Relaxed structures from a DFT study of F on O's site in amorphous In-Ga-Zn oxide (In:Ga:Zn = 1:2:1)

They can include metastable forms and reference structures, such as a clean host or a free molecule. Learned potentials proposed many of the starting structures, and made any amorphous part.

A periodic cell (FGa36In18O98Zn18, charge +1), relaxed in r2SCAN:
171
Lattice="12.8828 0 0 0 12.8828 0 0 0 12.8828" pbc="T T T"
O 11.305 0.155 0.084
O 3.755 5.626 0.36
O 3.397 2.658 0.581
Ga 1.087 9.321 0.632
O 9.342 6.743 0.84
Zn 4.892 1.342 0.945
O 12.711 5.371 0.875
In 1.78 6.255 0.875
Ga 4.613 7.267 0.941
In 10.931 8.027 1.148
O 6.403 6.678 1.186
O 10.342 10.105 1.151
In 8.277 10.482 1.182
O 8.913 1.972 1.384
Ga 9.424 3.798 1.402
Ga 2.371 12.079 1.42
Zn 12.31 1.041 1.531
Ga 6.264 4.788 1.476
O 2.349 10.267 1.55
Ga 5.239 11.129 1.592
O 6.875 11.953 1.552
O 12.847 8.575 1.851
O 4.083 12.561 1.871
O 3.095 7.526 1.975
O 7.929 4.567 2.165
O 1.135 0.237 2.294
Zn 3.371 3.82 2.299
Zn 8.108 6.951 2.345
O 5.154 9.479 2.381
O 5.985 1.709 2.512
Ga 12.513 4.518 2.564
O 1.756 4.91 2.605
Ga 7.765 1.321 2.713
O 12.824 2.663 2.824
O 10.63 4.024 2.798
O 5.016 4.751 2.841
O 7.912 9.036 2.81
Zn 3.256 9.179 2.91
O 11.25 0.357 3.306
O 10.866 8.036 3.338
Ga 12.021 9.49 3.3
Ga 1.463 1.799 3.439
O 3.126 2.434 3.618
Ga 6.281 9 3.844
O 10.602 10.595 3.938
O 8.218 12.766 3.852
Zn 4.69 1.284 3.953
In 10.748 2.297 4.049
O 8.746 6.478 4.048
O 0.483 10.431 4.028
Zn 0.052 12.292 3.962
O 8.52 2.477 4.139
O 12.45 5.569 4.111
Zn 8.293 4.441 4.203
Ga 5.168 5.659 4.433
O 5.236 7.519 4.386
Ga 9.929 12.234 4.363
In 9.326 9.012 4.483
In 1.611 5.584 4.567
Zn 10.717 6.253 4.601
O 3.278 9.624 4.786
O 5.911 10.611 4.815
O 3.57 12.721 4.834
O 0.815 0.932 4.914
F 1.58 7.569 5.307
O 6.657 5.046 5.356
O 3.563 5.686 5.436
Ga 4.236 11.108 5.402
O 7.483 8.691 5.468
O 10.046 0.629 5.745
In 7.839 1.038 5.722
O 5.678 1.734 5.696
O 1.409 3.915 5.811
In 1.373 9.704 5.811
O 9.407 4.94 5.938
Ga 2.129 0.295 6.033
O 11.297 2.895 5.956
O 10.163 7.724 5.999
O 9.013 10.976 6.045
In 8.098 6.65 6.092
In 3.911 7.808 6.095
Ga 7.181 10.618 6.183
O 1.248 11.67 6.534
Zn 6.401 3.465 6.558
Ga 12.842 3.51 6.829
O 6.731 12.443 6.802
In 3.116 3.559 6.908
Ga 4.898 0.598 7.045
O 12.549 9.379 6.996
Ga 11.329 1.124 7.082
O 3.121 1.426 7.121
O 8.04 2.589 7.205
Ga 9.809 3.728 7.236
O 4.234 11.607 7.203
O 2.841 9.138 7.322
Ga 10.988 8.495 7.405
O 0.211 1.741 7.483
O 5.274 7.193 7.545
O 4.926 3.964 7.625
Ga 9.674 11.396 7.747
O 11.316 12.249 7.728
O 11.907 4.713 7.81
O 6.773 9.96 7.859
O 7.977 7.078 8.156
In 0.045 11.077 8.204
O 10.378 2.18 8.284
Ga 6.537 8.248 8.378
O 10.136 9.767 8.493
O 1.943 3.823 8.671
Zn 5.146 5.533 8.654
Ga 3.275 10.384 8.65
O 5.455 0.869 8.85
O 11.138 7.389 8.885
In 6.263 11.732 8.9
O 8.602 12.411 8.925
O 9.334 4.41 8.965
In 8.537 1.669 9.188
Ga 12.133 5.897 9.155
O 1.839 11.427 9.19
In 1.204 1.798 9.288
Ga 8.291 5.805 9.47
O 0.954 6.497 9.67
Ga 2.217 5.114 9.943
O 6.629 5.148 9.88
O 4.493 11.042 9.869
Zn 10.724 3.409 9.984
O 3.804 6.05 10.008
O 2.895 8.863 10.048
O 5.938 8.37 10.105
O 0.087 9.541 10.079
O 12.858 0.129 10.257
Ga 4.596 1.56 10.327
O 12.564 2.779 10.401
In 10.95 8.89 10.374
O 2.76 1.334 10.524
Ga 1.262 8.163 10.476
Ga 4.235 7.735 10.591
O 7.352 2.199 10.74
O 4.596 3.382 10.666
O 7.003 11.085 10.731
Zn 8.884 11.497 10.708
O 11.511 5.182 10.751
O 10.128 1.693 10.974
Ga 6.438 3.724 11.003
O 8.749 6.485 11.099
O 10.571 10.757 11.116
In 0.986 11.425 11.073
Ga 11.901 1.203 11.397
Zn 3.974 11.913 11.5
Ga 6.088 9.615 11.593
O 1.961 4.458 11.666
O 5.153 0.681 11.926
Ga 10.27 5.953 12.031
O 11.225 7.618 12.004
In 12.748 4.033 12.129
Ga 3.862 4.059 12.27
O 4.77 8.206 12.28
Zn 6.709 12.422 12.325
Zn 2.089 1.583 12.373
O 1.444 7.917 12.353
Zn 7.734 7.28 12.546
O 8.653 12.204 12.544
O 2.31 12.415 12.457
Zn 9.323 1.112 12.621
O 7.579 9.158 12.604
O 5.138 10.864 12.64
O 10.289 4.21 12.743
O 0.217 2.026 12.81
O 5.893 3.974 12.783
O 0.06 10.676 12.769
Ga 11.128 11.214 12.799

A periodic cell (FGa36In18O98Zn18, charge +1), relaxed in HSE06:
171
Lattice="12.8828 0 0 0 12.8828 0 0 0 12.8828" pbc="T T T"
O 11.299 0.161 0.1
O 3.731 5.604 0.358
O 3.396 2.649 0.579
Ga 1.059 9.328 0.625
O 9.34 6.763 0.844
Zn 4.882 1.331 0.945
O 12.752 5.346 0.885
In 1.785 6.26 0.9
Ga 4.612 7.227 0.912
In 10.903 8.062 1.139
O 10.317 10.121 1.143
O 6.4 6.666 1.184
In 8.263 10.467 1.171
O 8.911 1.984 1.392
Ga 9.438 3.8 1.411
Ga 2.359 12.065 1.399
Zn 12.319 1.052 1.539
Ga 6.275 4.78 1.473
O 6.869 11.925 1.523
O 2.319 10.26 1.554
Ga 5.232 11.125 1.57
O 12.808 8.602 1.84
O 4.071 12.546 1.831
O 3.117 7.521 1.957
O 7.938 4.568 2.164
O 1.137 0.227 2.287
Zn 3.376 3.829 2.309
Zn 8.116 6.947 2.354
O 5.157 9.511 2.404
O 5.995 1.696 2.506
Ga 12.536 4.504 2.573
O 1.769 4.927 2.632
Ga 7.775 1.355 2.733
O 12.853 2.656 2.827
O 10.654 3.994 2.794
O 5.03 4.758 2.839
O 7.916 9.033 2.81
Zn 3.269 9.175 2.893
O 11.249 0.373 3.34
O 10.858 8.051 3.332
Ga 12.008 9.499 3.303
Ga 1.48 1.779 3.431
O 3.136 2.422 3.602
Ga 6.297 9.017 3.845
O 10.582 10.604 3.93
O 8.22 12.792 3.861
Zn 4.707 1.294 3.962
O 0.46 10.43 4.048
Zn 0.055 12.297 3.966
In 10.747 2.303 4.066
O 12.455 5.552 4.116
O 8.764 6.475 4.056
O 8.531 2.487 4.155
Zn 8.292 4.453 4.215
Ga 5.172 5.685 4.423
O 5.278 7.539 4.392
Ga 9.922 12.243 4.376
In 9.334 9.013 4.479
In 1.608 5.593 4.586
Zn 10.738 6.277 4.599
O 3.286 9.611 4.783
O 5.934 10.601 4.84
O 3.598 12.696 4.808
O 0.854 0.92 4.915
F 1.495 7.584 5.27
O 6.655 5.064 5.351
O 3.557 5.772 5.394
Ga 4.251 11.091 5.394
O 7.519 8.696 5.476
In 7.849 1.036 5.738
O 5.703 1.717 5.697
O 10.038 0.631 5.765
In 1.383 9.691 5.8
O 1.42 3.952 5.856
Ga 2.173 0.263 6.006
O 11.298 2.892 5.964
O 9.398 4.94 5.959
O 10.183 7.738 5.997
In 8.122 6.658 6.09
In 3.935 7.82 6.085
O 9.024 10.994 6.056
Ga 7.204 10.619 6.197
Zn 6.39 3.467 6.537
O 1.284 11.652 6.52
Ga 12.833 3.523 6.837
O 6.744 12.444 6.819
Ga 4.923 0.579 7.042
In 3.086 3.503 6.957
O 12.566 9.385 6.998
Ga 11.324 1.143 7.096
O 3.149 1.401 7.089
O 8.029 2.586 7.215
O 4.242 11.603 7.186
Ga 9.781 3.727 7.252
O 2.85 9.133 7.306
Ga 11.007 8.503 7.406
O 0.203 1.765 7.505
O 5.271 7.217 7.546
O 4.898 3.996 7.566
O 11.336 12.263 7.728
O 11.915 4.727 7.821
Ga 9.693 11.409 7.752
O 6.791 9.963 7.865
O 7.972 7.07 8.151
In 0.059 11.086 8.16
O 10.361 2.188 8.292
Ga 6.546 8.251 8.371
O 10.163 9.779 8.487
Zn 5.138 5.539 8.629
Ga 3.254 10.37 8.645
O 1.941 3.804 8.7
O 5.441 0.847 8.855
O 11.161 7.407 8.889
In 6.241 11.715 8.899
O 8.622 12.418 8.928
O 9.334 4.422 8.971
In 8.534 1.659 9.188
Ga 12.131 5.902 9.167
O 1.812 11.404 9.19
In 1.162 1.814 9.321
Ga 8.275 5.802 9.471
O 0.953 6.489 9.691
O 4.472 11.038 9.847
Ga 2.216 5.111 9.949
O 6.616 5.133 9.856
Zn 10.7 3.422 10.012
O 3.799 6.045 9.992
O 2.893 8.842 10.041
O 5.936 8.374 10.092
O 0.099 9.531 10.101
O 12.852 0.154 10.285
Ga 4.58 1.543 10.326
O 12.542 2.796 10.419
In 10.975 8.902 10.369
O 2.743 1.333 10.51
Ga 1.267 8.155 10.493
Ga 4.24 7.727 10.569
O 7.35 2.211 10.714
O 4.592 3.361 10.671
O 6.989 11.08 10.72
Zn 8.877 11.495 10.701
O 11.513 5.195 10.765
O 10.122 1.706 10.995
Ga 6.426 3.721 10.992
O 8.725 6.448 11.111
O 10.56 10.746 11.121
In 0.95 11.427 11.061
Ga 11.888 1.22 11.42
Zn 3.969 11.895 11.497
Ga 6.09 9.601 11.584
O 1.962 4.432 11.654
O 5.145 0.664 11.917
Ga 10.261 5.962 12.033
O 11.19 7.635 12.005
In 12.755 4.044 12.13
Ga 3.853 4.04 12.269
O 4.787 8.166 12.259
Zn 6.701 12.398 12.314
Zn 2.084 1.573 12.366
O 1.433 7.914 12.37
O 2.292 12.392 12.437
O 8.649 12.199 12.533
Zn 9.32 1.099 12.639
Zn 7.728 7.274 12.552
O 7.575 9.153 12.595
O 5.122 10.83 12.625
O 0.211 2.035 12.807
O 5.893 3.991 12.772
O 10.3 4.234 12.761
O 0.042 10.682 12.759
Ga 11.111 11.225 12.795

A periodic cell (FGa36In18O98Zn18, charge -1), relaxed in r2SCAN:
171
Lattice="12.8828 0 0 0 12.8828 0 0 0 12.8828" pbc="T T T"
O 11.38 12.878 0.011
O 0.032 10.449 0.084
O 3.686 5.705 0.194
O 3.354 2.693 0.542
O 12.764 5.099 0.696
Ga 1.212 9.143 0.687
Ga 4.57 7.296 0.786
O 9.34 6.96 0.85
Zn 4.795 1.409 0.988
In 1.718 6.253 0.95
O 6.367 6.76 1.083
O 8.503 1.923 1.189
Ga 9.099 3.705 1.245
In 8.203 10.517 1.182
In 11.017 8.159 1.285
O 10.259 10.116 1.266
Ga 6.182 4.888 1.434
Ga 2.276 12.003 1.421
Zn 12.207 0.996 1.493
O 2.408 10.196 1.564
O 6.873 12.147 1.608
Ga 5.228 11.275 1.668
O 0.272 7.961 1.758
O 3.172 7.557 1.938
O 3.954 12.609 1.901
O 7.814 4.652 2.171
O 10.604 3.796 2.291
O 0.917 12.831 2.312
Zn 3.205 3.704 2.432
Ga 12.508 4.343 2.405
Zn 8.126 7.036 2.362
O 5.258 9.666 2.505
Ga 7.553 1.066 2.558
O 5.809 1.651 2.608
O 1.687 4.919 2.626
O 4.885 4.75 2.742
O 12.829 2.54 2.803
O 10.863 0.642 2.942
O 8.041 9.136 2.853
Zn 3.384 9.16 2.971
O 11.09 8.041 3.405
Ga 1.279 1.478 3.463
O 2.938 2.189 3.61
Ga 0.093 8.168 3.657
In 10.613 2.447 3.944
Ga 6.403 9.087 3.932
Zn 12.768 11.686 3.921
O 8.122 12.721 3.865
Zn 4.521 1.049 3.989
O 8.414 2.51 4.034
O 12.18 5.27 3.981
O 8.769 6.398 4.012
O 10.921 10.949 4.036
O 0.601 9.885 4.119
Zn 8.179 4.435 4.188
Ga 9.945 12.448 4.175
Ga 5.148 5.691 4.303
O 5.369 7.536 4.346
In 1.339 5.952 4.505
In 9.688 9.28 4.522
Zn 10.654 6.202 4.588
O 3.289 9.447 4.85
O 0.63 0.479 4.862
O 3.501 12.493 4.989
O 5.863 10.55 5.074
O 6.609 5.085 5.278
O 3.569 5.667 5.31
O 7.686 8.749 5.401
O 9.992 0.728 5.635
In 7.803 1.117 5.621
O 5.566 1.726 5.677
O 1.321 4.15 5.662
O 11.282 2.944 5.849
Ga 4.201 10.945 5.845
Ga 2.035 0.201 6.035
O 9.38 4.987 6.044
In 8.173 6.755 6.037
O 10.312 7.786 5.992
In 1.46 9.584 6.008
In 4.022 7.769 6.079
O 9.163 10.85 6.075
Ga 7.324 10.665 6.223
Zn 6.334 3.542 6.446
F 1.932 7.47 6.515
In 3.109 3.866 6.62
Ga 12.825 3.56 6.669
O 1.415 11.549 6.782
O 7.112 12.473 6.891
Ga 11.255 1.21 6.987
Ga 4.773 0.899 7.136
O 2.943 1.559 7.081
O 7.881 2.648 7.116
O 3.52 9.61 7.24
O 0.194 1.8 7.341
O 12.691 9.368 7.258
Ga 9.992 3.907 7.396
O 4.488 11.984 7.425
O 5.32 7.121 7.542
Ga 11.09 8.484 7.483
O 11.366 12.302 7.54
O 4.873 3.929 7.593
Ga 9.764 11.406 7.744
O 11.844 4.678 7.763
O 6.79 9.975 7.863
O 8.011 7.204 8.102
O 10.24 2.2 8.212
O 2.005 3.971 8.447
Ga 6.509 8.274 8.353
In 0.013 11.2 8.367
O 10.26 9.791 8.548
Zn 5.237 5.458 8.665
In 8.305 1.572 8.847
In 6.164 11.757 8.804
O 5.627 1.055 8.881
O 11.114 7.288 8.925
Ga 3.244 10.246 8.934
In 1.492 1.95 8.97
O 8.803 12.413 9.01
O 9.405 4.63 9.076
Ga 11.95 5.695 9.268
O 1.855 11.307 9.426
Ga 8.362 6.055 9.49
Ga 2.246 5.135 9.825
O 0.809 6.34 9.775
O 2.796 8.604 9.813
O 6.711 5.37 9.995
O 3.848 6.01 9.957
O 5.907 8.387 10.08
O 4.516 10.891 10.091
O 12.859 2.567 10.234
O 0.006 9.434 10.228
O 12.579 12.605 10.203
Ga 4.658 1.636 10.338
O 2.843 1.289 10.415
Ga 4.225 7.692 10.549
Ga 1.156 8.04 10.492
In 10.836 8.719 10.459
O 7.754 2.565 10.582
O 4.735 3.439 10.618
Zn 9.724 3.517 10.695
O 6.958 11.228 10.658
Zn 8.884 11.459 10.722
O 11.405 5.017 10.917
Ga 6.551 3.847 11.016
O 8.967 6.983 10.977
Ga 12.02 1.149 11.215
In 0.845 11.266 11.231
O 10.334 1.834 11.303
O 10.414 10.512 11.291
O 2.096 4.261 11.449
Ga 5.931 9.78 11.488
Zn 3.922 12.016 11.558
O 5.184 0.787 11.941
In 0.05 3.881 11.889
Ga 10.238 6.071 12.13
Ga 3.889 4.081 12.227
O 11.395 7.567 12.166
O 4.614 8.378 12.202
Zn 2.097 1.581 12.264
O 1.605 7.853 12.295
Zn 6.712 12.49 12.304
O 9.32 4.457 12.458
Zn 7.784 7.472 12.515
O 2.225 12.401 12.461
O 7.39 9.299 12.584
O 8.614 12.151 12.572
O 0.235 1.916 12.742
O 5.162 11.036 12.713
Zn 9.527 0.935 12.783
O 5.883 4.006 12.762
Ga 11.119 11.088 12.876

A periodic cell (FGa36In18O98Zn18, charge -1), relaxed in HSE06:
171
Lattice="12.8828 0 0 0 12.8828 0 0 0 12.8828" pbc="T T T"
O 11.348 0 0.037
Ga 11.118 11.093 -0.001
O 0.028 10.463 0.079
O 3.663 5.684 0.202
O 3.339 2.681 0.53
O 12.798 5.083 0.701
Ga 1.185 9.143 0.686
Ga 4.562 7.268 0.774
O 9.337 6.957 0.864
Zn 4.755 1.386 0.98
In 1.716 6.259 0.971
O 6.356 6.744 1.084
O 8.524 1.883 1.222
In 8.204 10.483 1.155
Ga 9.103 3.673 1.276
In 10.998 8.161 1.294
O 10.251 10.113 1.258
Ga 6.186 4.877 1.435
Ga 2.264 11.981 1.398
Zn 12.206 1.003 1.5
O 2.387 10.181 1.562
Ga 5.226 11.253 1.647
O 6.885 12.097 1.624
O 0.247 7.974 1.762
O 3.949 12.574 1.848
O 3.179 7.548 1.933
O 7.814 4.634 2.168
O 10.62 3.762 2.298
O 0.926 12.824 2.295
Zn 3.21 3.72 2.442
Ga 12.515 4.331 2.404
Zn 8.142 7.044 2.383
Ga 7.514 0.945 2.49
O 5.256 9.671 2.513
O 5.812 1.608 2.581
O 1.699 4.937 2.639
O -0.001 2.54 2.752
O 4.904 4.751 2.757
O 8.031 9.127 2.841
O 10.916 0.652 3.011
Zn 3.388 9.151 2.965
Ga 1.297 1.468 3.437
O 11.078 8.053 3.408
O 2.951 2.184 3.589
Ga 0.078 8.178 3.661
Ga 6.41 9.086 3.933
Zn 12.758 11.695 3.921
O 8.135 12.751 3.876
Zn 4.541 1.078 4.007
In 10.589 2.457 3.964
O 12.181 5.271 3.967
O 8.779 6.384 4.028
O 10.899 10.957 4.038
O 8.454 2.557 4.115
O 0.578 9.886 4.149
Zn 8.162 4.45 4.197
Ga 9.949 12.467 4.199
Ga 5.154 5.7 4.318
O 5.374 7.544 4.359
In 1.327 5.961 4.495
In 9.698 9.291 4.538
Zn 10.665 6.203 4.608
O 0.664 0.484 4.846
O 3.287 9.449 4.849
O 3.523 12.491 4.966
O 5.877 10.535 5.079
O 6.609 5.098 5.297
O 3.572 5.683 5.311
O 7.715 8.746 5.389
In 7.809 1.137 5.633
O 9.981 0.721 5.671
O 5.576 1.728 5.679
O 1.322 4.188 5.677
O 11.302 2.947 5.841
Ga 4.21 10.945 5.827
Ga 2.068 0.208 6.009
In 8.209 6.772 6.047
O 10.339 7.817 6.007
In 1.467 9.601 6.014
O 9.409 5.026 6.092
In 4.011 7.777 6.071
O 9.17 10.847 6.093
Ga 7.333 10.678 6.226
Zn 6.337 3.543 6.459
F 1.927 7.493 6.517
In 3.1 3.887 6.62
Ga 12.827 3.578 6.666
O 1.435 11.569 6.765
O 7.119 12.473 6.888
Ga 11.258 1.239 6.986
O 2.949 1.576 7.049
Ga 4.767 0.909 7.13
O 7.852 2.623 7.156
O 3.506 9.619 7.233
O 0.197 1.828 7.347
O 12.71 9.404 7.28
Ga 10.022 3.95 7.432
O 4.49 11.991 7.391
O 5.287 7.15 7.548
Ga 11.112 8.514 7.5
O 11.378 12.331 7.542
O 4.857 3.948 7.575
Ga 9.782 11.426 7.745
O 11.86 4.695 7.778
O 6.782 9.975 7.85
O 7.986 7.189 8.104
O 10.253 2.235 8.202
Ga 6.502 8.279 8.339
In 0.037 11.254 8.332
O 2.011 3.985 8.444
Zn 5.223 5.475 8.648
O 10.277 9.814 8.558
In 6.139 11.756 8.775
O 5.58 1.036 8.88
In 8.355 1.588 8.869
O 11.131 7.315 8.942
Ga 3.228 10.233 8.929
In 1.475 1.993 8.97
O 8.834 12.439 9.007
O 9.416 4.643 9.105
Ga 11.951 5.714 9.285
O 1.835 11.285 9.421
Ga 8.34 6.045 9.497
Ga 2.247 5.139 9.827
O 0.815 6.343 9.785
O 2.8 8.601 9.826
O 6.695 5.345 9.972
O 3.844 6.011 9.959
O 5.905 8.386 10.066
O 4.504 10.893 10.064
O 12.842 2.585 10.231
O 12.569 12.604 10.213
Ga 4.621 1.62 10.329
O 0.024 9.417 10.269
O 2.807 1.298 10.393
Ga 4.233 7.688 10.54
Ga 1.172 8.03 10.511
In 10.877 8.742 10.47
O 7.745 2.571 10.58
O 4.72 3.415 10.629
O 6.954 11.208 10.609
Zn 9.724 3.524 10.73
Zn 8.885 11.456 10.702
O 11.42 5.032 10.934
Ga 6.526 3.835 11.003
O 8.931 6.931 11.002
Ga 12.007 1.161 11.199
In 0.825 11.261 11.217
O 10.303 1.794 11.254
O 10.406 10.51 11.307
O 2.091 4.248 11.434
Ga 5.954 9.759 11.464
Zn 3.921 11.984 11.556
O 5.159 0.762 11.921
In 0.058 3.885 11.89
Ga 10.226 6.068 12.137
Zn 2.079 1.566 12.248
Ga 3.876 4.068 12.228
O 11.36 7.577 12.177
O 4.637 8.348 12.193
Zn 6.69 12.461 12.241
O 1.6 7.846 12.316
O 2.217 12.374 12.439
O 9.37 4.43 12.499
Zn 7.766 7.443 12.532
O 7.403 9.283 12.561
O 8.575 12.142 12.553
O 0.214 1.909 12.71
O 5.192 11.012 12.692
Zn 9.509 0.918 12.759
O 5.874 4.02 12.753
